Relaxed crystal structures

ThCu2P2 (P-3m1), relaxed in PBE:
{"group": "P-3m1", "cell": {"a": 4.022, "c": 6.493}, "sites": [["Th", "1a", 0, 0, 0], ["Cu", "2d", "1/3", "2/3", 0.361], ["P", "2d", "1/3", "2/3", 0.7319]]}

Th2N2Se (P-3m1), relaxed in PBE:
{"group": "P-3m1", "cell": {"a": 4.043, "c": 7.196}, "sites": [["Se", "1a", 0, 0, 0], ["Th", "2d", "1/3", "2/3", 0.2966], ["N", "2d", "1/3", "2/3", 0.626]]}

Th2N2Te (P-3m1), relaxed in PBE:
{"group": "P-3m1", "cell": {"a": 4.084, "c": 7.622}, "sites": [["Te", "1a", 0, 0, 0], ["Th", "2d", "1/3", "2/3", 0.3097], ["N", "2d", "1/3", "2/3", 0.619]]}

La2GeBr2 (P-3m1), relaxed in PBE:
{"group": "P-3m1", "cell": {"a": 4.435, "c": 10.817}, "sites": [["Ge", "1a", 0, 0, 0], ["La", "2d", "1/3", "2/3", 0.1581], ["Br", "2d", "1/3", "2/3", 0.6787]]}

La2GeI2 (P-3m1), relaxed in PBE:
{"group": "P-3m1", "cell": {"a": 4.503, "c": 11.767}, "sites": [["Ge", "1a", 0, 0, 0], ["La", "2d", "1/3", "2/3", 0.1431], ["I", "2d", "1/3", "2/3", 0.6824]]}

La2GeCl2 (P-3m1), relaxed in PBE:
{"group": "P-3m1", "cell": {"a": 4.391, "c": 9.846}, "sites": [["Ge", "1a", 0, 0, 0], ["La", "2d", "1/3", "2/3", 0.1755], ["Cl", "2d", "1/3", "2/3", 0.6678]]}

Ac2GeCl2 (P-3m1), relaxed in PBE:
{"group": "P-3m1", "cell": {"a": 4.678, "c": 8.62}, "sites": [["Ge", "1a", 0, 0, 0], ["Ac", "2d", "1/3", "2/3", 0.2018], ["Cl", "2d", "1/3", "2/3", 0.6274]]}

Zr2N2S (P-3m1), relaxed in PBE:
{"group": "P-3m1", "cell": {"a": 3.627, "c": 6.45}, "sites": [["S", "1a", 0, 0, 0], ["Zr", "2d", "1/3", "2/3", 0.2961], ["N", "2d", "1/3", "2/3", 0.6348]]}

Ba2PdCl2 (P-3m1), relaxed in PBE:
{"group": "P-3m1", "cell": {"a": 4.943, "c": 8.198}, "sites": [["Pd", "1a", 0, 0, 0], ["Ba", "2d", "1/3", "2/3", 0.2241], ["Cl", "2d", "1/3", "2/3", 0.631]]}

La2SnCl2 (P-3m1), relaxed in PBE:
{"group": "P-3m1", "cell": {"a": 4.676, "c": 8.262}, "sites": [["Sn", "1a", 0, 0, 0], ["La", "2d", "1/3", "2/3", 0.2199], ["Cl", "2d", "1/3", "2/3", 0.6227]]}

Pr2GeCl2 (P-3m1), relaxed in PBE:
{"group": "P-3m1", "cell": {"a": 4.297, "c": 10.061}, "sites": [["Ge", "1a", 0, 0, 0], ["Pr", "2d", "1/3", "2/3", 0.1698], ["Cl", "2d", "1/3", "2/3", 0.6728]]}
